Relaxed structures from a DFT study of an ordered alloy with Pb on 1 of 16 Ge sites in Ge (Fd-3m); neutral Ge15Pb cell of symmetry F-43m, in tension along [111]

They can include metastable forms, forms that only their symmetry keeps from distorting, and reference structures, such as a clean host or a free molecule. Many lattices were held, and may come from another functional.

The crystal with its guest (Ge15Pb), relaxed in r2SCAN with the lattice free:
{"group": "F-43m", "cell": {"a": 11.53}, "sites": [["Ge", "4b", 0, 0, 0.5], ["Ge", "16e", 0.1248, 0.1248, 0.3752], ["Ge", "16e", 0.1311, 0.1311, 0.8689], ["Ge", "24g", 0.0004, 0.25, 0.75], ["Pb", "4a", 0, 0, 0]]}

The crystal with its guest (Ge15Pb), relaxed in r2SCAN with its tensile strain held at 1% and its other strains free:
{"group": "R3m", "cell": {"a": 8.141, "c": 20.17}, "sites": [["Ge", "3a", 0, 0, 0.1312], ["Ge", "3a", 0, 0, 0.5002], ["Ge", "3a", 0, 0, 0.6245], ["Ge", "9b", 0.0007, 0.5004, 0.9999], ["Ge", "9b", 0.0007, 0.5004, 0.1248], ["Ge", "9b", 0.1668, 0.3336, 0.8337], ["Ge", "9b", 0.1745, 0.349, 0.9561], ["Pb", "3a", 0, 0, 0.0008]]}

The crystal with its guest (Ge15Pb), relaxed in r2SCAN with its tensile strain held at 2.5% and its other strains free:
{"group": "R3m", "cell": {"a": 8.123, "c": 20.469}, "sites": [["Ge", "3a", 0, 0, 0.1314], ["Ge", "3a", 0, 0, 0.5003], ["Ge", "3a", 0, 0, 0.624], ["Ge", "9b", 0.0003, 0.5002, 0.5008], ["Ge", "9b", 0.0008, 0.5004, 0.9999], ["Ge", "9b", 0.0008, 0.5004, 0.1243], ["Ge", "9b", 0.1742, 0.3483, 0.9557], ["Pb", "3a", 0, 0, 0.0021]]}

The crystal with its guest (Ge15Pb), relaxed in r2SCAN with its tensile strain held at 5% and its other strains free:
{"group": "R3m", "cell": {"a": 8.098, "c": 20.969}, "sites": [["Ge", "3a", 0, 0, 0.3761], ["Ge", "3a", 0, 0, 0.4991], ["Ge", "3a", 0, 0, 0.8685], ["Ge", "9b", 0.0142, 0.5071, 0.3784], ["Ge", "9b", 0.1672, 0.3344, 0.8322], ["Ge", "9b", 0.1673, 0.3345, 0.3333], ["Ge", "9b", 0.1673, 0.3345, 0.2094], ["Pb", "3a", 0, 0, 0.9964]]}

The crystal with its guest (Ge15Pb), relaxed in r2SCAN with its tensile strain held at 7.5% and its other strains free:
{"group": "R3m", "cell": {"a": 8.079, "c": 21.468}, "sites": [["Ge", "3a", 0, 0, 0.1316], ["Ge", "3a", 0, 0, 0.501], ["Ge", "3a", 0, 0, 0.6234], ["Ge", "9b", 0.0012, 0.5006, 0], ["Ge", "9b", 0.0014, 0.5007, 0.1236], ["Ge", "9b", 0.0017, 0.5008, 0.5015], ["Ge", "9b", 0.1734, 0.3468, 0.9546], ["Pb", "3a", 0, 0, 0.0049]]}

The crystal with its guest (Ge15Pb), relaxed in r2SCAN with its tensile strain held at 10% and its other strains free:
{"group": "R3m", "cell": {"a": 8.064, "c": 21.967}, "sites": [["Ge", "3a", 0, 0, 0.132], ["Ge", "3a", 0, 0, 0.5008], ["Ge", "3a", 0, 0, 0.6229], ["Ge", "9b", 0.0011, 0.5006, 0.9996], ["Ge", "9b", 0.0012, 0.5006, 0.1235], ["Ge", "9b", 0.0022, 0.5011, 0.5019], ["Ge", "9b", 0.173, 0.346, 0.9543], ["Pb", "3a", 0, 0, 0.0063]]}

The crystal with its guest (Ge15Pb), relaxed in r2SCAN with its tensile strain held at 12.5% and its other strains free:
{"group": "R3m", "cell": {"a": 8.047, "c": 22.466}, "sites": [["Ge", "3a", 0, 0, 0.1321], ["Ge", "3a", 0, 0, 0.5009], ["Ge", "3a", 0, 0, 0.6228], ["Ge", "9b", 0.0011, 0.5006, 0.9994], ["Ge", "9b", 0.0015, 0.5007, 0.124], ["Ge", "9b", 0.0027, 0.5014, 0.5019], ["Ge", "9b", 0.1731, 0.3462, 0.9538], ["Pb", "3a", 0, 0, 0.0069]]}

The crystal with its guest (Ge15Pb), relaxed in r2SCAN with its tensile strain held at 15% and its other strains free:
{"group": "R3m", "cell": {"a": 8.024, "c": 22.966}, "sites": [["Ge", "3a", 0, 0, 0.1322], ["Ge", "3a", 0, 0, 0.5012], ["Ge", "3a", 0, 0, 0.623], ["Ge", "9b", 0.001, 0.5005, 0.9989], ["Ge", "9b", 0.0018, 0.5009, 0.1247], ["Ge", "9b", 0.003, 0.5015, 0.5019], ["Ge", "9b", 0.1734, 0.3467, 0.9532], ["Pb", "3a", 0, 0, 0.0074]]}

The crystal with its guest (Ge15Pb), relaxed in r2SCAN with its tensile strain held at 20% and its other strains free:
{"group": "R3m", "cell": {"a": 7.968, "c": 23.964}, "sites": [["Ge", "3a", 0, 0, 0.1336], ["Ge", "3a", 0, 0, 0.5024], ["Ge", "3a", 0, 0, 0.621], ["Ge", "9b", 0, 0.5, 0.9962], ["Ge", "9b", 0.0019, 0.5009, 0.1287], ["Ge", "9b", 0.0034, 0.5017, 0.5031], ["Ge", "9b", 0.1745, 0.349, 0.9501], ["Pb", "3a", 0, 0, 0.0085]]}

The crystal with its guest (Ge15Pb), relaxed in r2SCAN with its tensile strain held at 18.75% and its other strains free:
{"group": "R3m", "cell": {"a": 7.995, "c": 23.714}, "sites": [["Ge", "3a", 0, 0, 0.1329], ["Ge", "3a", 0, 0, 0.5011], ["Ge", "3a", 0, 0, 0.622], ["Ge", "9b", 0.0002, 0.5001, 0.9973], ["Ge", "9b", 0.0013, 0.5007, 0.127], ["Ge", "9b", 0.0033, 0.5016, 0.5024], ["Ge", "9b", 0.1739, 0.3478, 0.9518], ["Pb", "3a", 0, 0, 0.0083]]}

The crystal with its guest (Ge15Pb), relaxed in r2SCAN with its tensile strain held at 17.5% and its other strains free:
{"group": "R3m", "cell": {"a": 8.001, "c": 23.465}, "sites": [["Ge", "3a", 0, 0, 0.3779], ["Ge", "3a", 0, 0, 0.4988], ["Ge", "3a", 0, 0, 0.8672], ["Ge", "9b", 0.0137, 0.5068, 0.3811], ["Ge", "9b", 0.1669, 0.3339, 0.3356], ["Ge", "9b", 0.1674, 0.3348, 0.2071], ["Ge", "9b", 0.1683, 0.3366, 0.8309], ["Pb", "3a", 0, 0, 0.9919]]}

The crystal with its guest (Ge15Pb), relaxed in r2SCAN with its tensile strain held at 16.46% and its other strains free:
{"group": "R3m", "cell": {"a": 8.011, "c": 23.257}, "sites": [["Ge", "3a", 0, 0, 0.1325], ["Ge", "3a", 0, 0, 0.5013], ["Ge", "3a", 0, 0, 0.6225], ["Ge", "9b", 0.0008, 0.5004, 0.9983], ["Ge", "9b", 0.0017, 0.5009, 0.1255], ["Ge", "9b", 0.0032, 0.5016, 0.5021], ["Ge", "9b", 0.1734, 0.3468, 0.9527], ["Pb", "3a", 0, 0, 0.0077]]}

The crystal with its guest (Ge15Pb), relaxed in PBEsol with the lattice free:
{"group": "F-43m", "cell": {"a": 11.518}, "sites": [["Ge", "4b", 0, 0, 0.5], ["Ge", "16e", 0.1247, 0.1247, 0.6247], ["Ge", "16e", 0.1313, 0.1313, 0.1313], ["Ge", "24g", 0.0002, 0.25, 0.25], ["Pb", "4a", 0, 0, 0]]}

The crystal with its guest (Ge15Pb), relaxed in PBEsol with its tensile strain held at 1% and its other strains free:
{"group": "R3m", "cell": {"a": 8.129, "c": 20.149}, "sites": [["Ge", "3a", 0, 0, 0.3756], ["Ge", "3a", 0, 0, 0.4997], ["Ge", "3a", 0, 0, 0.8687], ["Ge", "9b", 0.0163, 0.5081, 0.3774], ["Ge", "9b", 0.1667, 0.3335, 0.833], ["Ge", "9b", 0.1668, 0.3337, 0.3333], ["Ge", "9b", 0.1671, 0.3343, 0.2086], ["Pb", "3a", 0, 0, 0.9991]]}

The crystal with its guest (Ge15Pb), relaxed in PBEsol with its tensile strain held at 2.5% and its other strains free:
{"group": "R3m", "cell": {"a": 8.104, "c": 20.449}, "sites": [["Ge", "3a", 0, 0, 0.376], ["Ge", "3a", 0, 0, 0.4994], ["Ge", "3a", 0, 0, 0.8686], ["Ge", "9b", 0.0157, 0.5078, 0.3779], ["Ge", "9b", 0.1669, 0.3338, 0.3331], ["Ge", "9b", 0.167, 0.3341, 0.8326], ["Ge", "9b", 0.1672, 0.3345, 0.2091], ["Pb", "3a", 0, 0, 0.9979]]}

The crystal with its guest (Ge15Pb), relaxed in PBEsol with its tensile strain held at 5% and its other strains free:
{"group": "R3m", "cell": {"a": 8.084, "c": 20.947}, "sites": [["Ge", "3a", 0, 0, 0.3764], ["Ge", "3a", 0, 0, 0.499], ["Ge", "3a", 0, 0, 0.8685], ["Ge", "9b", 0.0148, 0.5074, 0.3785], ["Ge", "9b", 0.167, 0.334, 0.333], ["Ge", "9b", 0.1674, 0.3348, 0.2096], ["Ge", "9b", 0.1674, 0.3348, 0.8321], ["Pb", "3a", 0, 0, 0.9963]]}

The crystal with its guest (Ge15Pb), relaxed in PBEsol with its tensile strain held at 7.5% and its other strains free:
{"group": "R3m", "cell": {"a": 8.058, "c": 21.446}, "sites": [["Ge", "3a", 0, 0, 0.1318], ["Ge", "3a", 0, 0, 0.5012], ["Ge", "3a", 0, 0, 0.6231], ["Ge", "9b", 0.0009, 0.5005, 0.0002], ["Ge", "9b", 0.0015, 0.5007, 0.1234], ["Ge", "9b", 0.0022, 0.5011, 0.5017], ["Ge", "9b", 0.1734, 0.3469, 0.9543], ["Pb", "3a", 0, 0, 0.0052]]}

The crystal with its guest (Ge15Pb), relaxed in PBEsol with its tensile strain held at 10% and its other strains free:
{"group": "R3m", "cell": {"a": 8.041, "c": 21.945}, "sites": [["Ge", "3a", 0, 0, 0.1323], ["Ge", "3a", 0, 0, 0.5012], ["Ge", "3a", 0, 0, 0.6228], ["Ge", "9b", 0.001, 0.5005, 0], ["Ge", "9b", 0.0017, 0.5009, 0.1232], ["Ge", "9b", 0.0032, 0.5016, 0.5019], ["Ge", "9b", 0.1731, 0.3463, 0.9538], ["Pb", "3a", 0, 0, 0.0067]]}

The crystal with its guest (Ge15Pb), relaxed in PBEsol with its tensile strain held at 12.5% and its other strains free:
{"group": "R3m", "cell": {"a": 8.01, "c": 22.443}, "sites": [["Ge", "3a", 0, 0, 0.3775], ["Ge", "3a", 0, 0, 0.4985], ["Ge", "3a", 0, 0, 0.8679], ["Ge", "9b", 0.0137, 0.5069, 0.3803], ["Ge", "9b", 0.167, 0.334, 0.3333], ["Ge", "9b", 0.1676, 0.3352, 0.2097], ["Ge", "9b", 0.1684, 0.3368, 0.8312], ["Pb", "3a", 0, 0, 0.9927]]}

The crystal with its guest (Ge15Pb), relaxed in PBEsol with its tensile strain held at 15% and its other strains free:
{"group": "R3m", "cell": {"a": 7.982, "c": 22.942}, "sites": [["Ge", "3a", 0, 0, 0.1324], ["Ge", "3a", 0, 0, 0.5016], ["Ge", "3a", 0, 0, 0.622], ["Ge", "9b", 0.0004, 0.5002, 0.9999], ["Ge", "9b", 0.0021, 0.501, 0.124], ["Ge", "9b", 0.0041, 0.5021, 0.5023], ["Ge", "9b", 0.1737, 0.3474, 0.9524], ["Pb", "3a", 0, 0, 0.0083]]}

The crystal with its guest (Ge15Pb), relaxed in PBEsol with its tensile strain held at 20% and its other strains free:
{"group": "R3m", "cell": {"a": 7.909, "c": 23.94}, "sites": [["Ge", "3a", 0, 0, 0.1317], ["Ge", "3a", 0, 0, 0.5029], ["Ge", "3a", 0, 0, 0.6198], ["Ge", "9b", 0.0016, 0.5008, 0.1279], ["Ge", "9b", 0.0021, 0.5011, 0.5034], ["Ge", "9b", 0.1681, 0.3362, 0.3322], ["Ge", "9b", 0.1786, 0.3571, 0.9493], ["Pb", "3a", 0, 0, 0.0074]]}

The crystal with its guest (Ge15Pb), relaxed in PBEsol with its tensile strain held at 17.5% and its other strains free:
{"group": "R3m", "cell": {"a": 7.935, "c": 23.441}, "sites": [["Ge", "3a", 0, 0, 0.3791], ["Ge", "3a", 0, 0, 0.4978], ["Ge", "3a", 0, 0, 0.8679], ["Ge", "9b", 0.0013, 0.5007, 0.0003], ["Ge", "9b", 0.0187, 0.5094, 0.3827], ["Ge", "9b", 0.1677, 0.3354, 0.2076], ["Ge", "9b", 0.1685, 0.3371, 0.8306], ["Pb", "3a", 0, 0, 0.9919]]}

The crystal with its guest (Ge15Pb), relaxed in PBEsol with its tensile strain held at 22.5% and its other strains free:
{"group": "R3m", "cell": {"a": 7.885, "c": 24.438}, "sites": [["Ge", "3a", 0, 0, 0.3824], ["Ge", "3a", 0, 0, 0.4951], ["Ge", "3a", 0, 0, 0.8673], ["Ge", "9b", 0.0033, 0.5016, 0.0042], ["Ge", "9b", 0.0235, 0.5118, 0.386], ["Ge", "9b", 0.1675, 0.335, 0.2021], ["Ge", "9b", 0.1675, 0.3351, 0.8285], ["Pb", "3a", 0, 0, 0.9924]]}

The crystal with its guest (Ge15Pb), relaxed in PBEsol with its tensile strain held at 16.2% and its other strains free:
{"group": "R3m", "cell": {"a": 7.962, "c": 23.182}, "sites": [["Ge", "3a", 0, 0, 0.3784], ["Ge", "3a", 0, 0, 0.4982], ["Ge", "3a", 0, 0, 0.8678], ["Ge", "9b", 0.0004, 0.5002, 0.0002], ["Ge", "9b", 0.0162, 0.5081, 0.3817], ["Ge", "9b", 0.1677, 0.3354, 0.2084], ["Ge", "9b", 0.1686, 0.3372, 0.8309], ["Pb", "3a", 0, 0, 0.9919]]}

The crystal with its guest (Ge15Pb), relaxed in RPBE with the lattice free:
{"group": "F-43m", "cell": {"a": 11.815}, "sites": [["Ge", "4b", 0, 0, 0.5], ["Ge", "16e", 0.1247, 0.1247, 0.6247], ["Ge", "16e", 0.1312, 0.1312, 0.1312], ["Ge", "24g", 0.0004, 0.25, 0.25], ["Pb", "4a", 0, 0, 0]]}

The crystal with its guest (Ge15Pb), relaxed in RPBE with its tensile strain held at 1% and its other strains free:
{"group": "R3m", "cell": {"a": 8.347, "c": 20.669}, "sites": [["Ge", "3a", 0, 0, 0.3756], ["Ge", "3a", 0, 0, 0.4997], ["Ge", "3a", 0, 0, 0.869], ["Ge", "9b", 0.0005, 0.5002, 0.4996], ["Ge", "9b", 0.0163, 0.5081, 0.3774], ["Ge", "9b", 0.167, 0.334, 0.3333], ["Ge", "9b", 0.1672, 0.3344, 0.2085], ["Pb", "3a", 0, 0, 0.9994]]}

The crystal with its guest (Ge15Pb), relaxed in RPBE with its tensile strain held at 2.5% and its other strains free:
{"group": "R3m", "cell": {"a": 8.325, "c": 20.976}, "sites": [["Ge", "3a", 0, 0, 0.131], ["Ge", "3a", 0, 0, 0.5006], ["Ge", "3a", 0, 0, 0.6241], ["Ge", "9b", 0.0007, 0.5004, 0.0001], ["Ge", "9b", 0.0012, 0.5006, 0.1245], ["Ge", "9b", 0.1667, 0.3334, 0.8341], ["Ge", "9b", 0.1746, 0.3492, 0.9555], ["Pb", "3a", 0, 0, 0.0016]]}

The crystal with its guest (Ge15Pb), relaxed in RPBE with its tensile strain held at 5% and its other strains free:
{"group": "R3m", "cell": {"a": 8.302, "c": 21.488}, "sites": [["Ge", "3a", 0, 0, 0.3763], ["Ge", "3a", 0, 0, 0.4991], ["Ge", "3a", 0, 0, 0.8688], ["Ge", "9b", 0.015, 0.5075, 0.3784], ["Ge", "9b", 0.167, 0.334, 0.8322], ["Ge", "9b", 0.1672, 0.3343, 0.3332], ["Ge", "9b", 0.1674, 0.3347, 0.2093], ["Pb", "3a", 0, 0, 0.9968]]}

The crystal with its guest (Ge15Pb), relaxed in RPBE with its tensile strain held at 7.5% and its other strains free:
{"group": "R3m", "cell": {"a": 8.285, "c": 21.999}, "sites": [["Ge", "3a", 0, 0, 0.1313], ["Ge", "3a", 0, 0, 0.501], ["Ge", "3a", 0, 0, 0.6234], ["Ge", "9b", 0.0011, 0.5006, 0], ["Ge", "9b", 0.0011, 0.5006, 0.5015], ["Ge", "9b", 0.0015, 0.5008, 0.1239], ["Ge", "9b", 0.1739, 0.3477, 0.9546], ["Pb", "3a", 0, 0, 0.0044]]}

The crystal with its guest (Ge15Pb), relaxed in RPBE with its tensile strain held at 10% and its other strains free:
{"group": "R3m", "cell": {"a": 8.262, "c": 22.511}, "sites": [["Ge", "3a", 0, 0, 0.3768], ["Ge", "3a", 0, 0, 0.4988], ["Ge", "3a", 0, 0, 0.8684], ["Ge", "9b", 0.0142, 0.5071, 0.3794], ["Ge", "9b", 0.1672, 0.3345, 0.3335], ["Ge", "9b", 0.1675, 0.335, 0.2094], ["Ge", "9b", 0.1675, 0.3351, 0.8316], ["Pb", "3a", 0, 0, 0.9945]]}

The crystal with its guest (Ge15Pb), relaxed in RPBE with its tensile strain held at 12.5% and its other strains free:
{"group": "R3m", "cell": {"a": 8.249, "c": 23.022}, "sites": [["Ge", "3a", 0, 0, 0.1317], ["Ge", "3a", 0, 0, 0.5011], ["Ge", "3a", 0, 0, 0.6229], ["Ge", "9b", 0.0009, 0.5004, 0.9995], ["Ge", "9b", 0.0017, 0.5009, 0.1245], ["Ge", "9b", 0.002, 0.501, 0.5019], ["Ge", "9b", 0.174, 0.348, 0.9535], ["Pb", "3a", 0, 0, 0.0062]]}

The crystal with its guest (Ge15Pb), relaxed in RPBE with its tensile strain held at 17.5% and its other strains free:
{"group": "R3m", "cell": {"a": 8.195, "c": 24.046}, "sites": [["Ge", "3a", 0, 0, 0.3782], ["Ge", "3a", 0, 0, 0.4987], ["Ge", "3a", 0, 0, 0.8676], ["Ge", "9b", 0.0007, 0.5003, 0.0016], ["Ge", "9b", 0.0181, 0.509, 0.3819], ["Ge", "9b", 0.1676, 0.3351, 0.2064], ["Ge", "9b", 0.168, 0.3359, 0.831], ["Pb", "3a", 0, 0, 0.9926]]}

The crystal with its guest (Ge15Pb), relaxed in RPBE with its tensile strain held at 20% and its other strains free:
{"group": "R3m", "cell": {"a": 8.169, "c": 24.557}, "sites": [["Ge", "3a", 0, 0, 0.1326], ["Ge", "3a", 0, 0, 0.5026], ["Ge", "3a", 0, 0, 0.62], ["Ge", "9b", 0.0012, 0.5006, 0.5035], ["Ge", "9b", 0.0013, 0.5006, 0.1303], ["Ge", "9b", 0.1674, 0.3348, 0.3294], ["Ge", "9b", 0.1771, 0.3543, 0.9494], ["Pb", "3a", 0, 0, 0.0071]]}

The crystal with its guest (Ge15Pb), relaxed in RPBE with its tensile strain held at 15% and its other strains free:
{"group": "R3m", "cell": {"a": 8.219, "c": 23.534}, "sites": [["Ge", "3a", 0, 0, 0.1322], ["Ge", "3a", 0, 0, 0.5012], ["Ge", "3a", 0, 0, 0.6224], ["Ge", "9b", 0.0002, 0.5001, 0.9991], ["Ge", "9b", 0.0019, 0.501, 0.1254], ["Ge", "9b", 0.0026, 0.5013, 0.502], ["Ge", "9b", 0.1746, 0.3491, 0.9526], ["Pb", "3a", 0, 0, 0.0069]]}
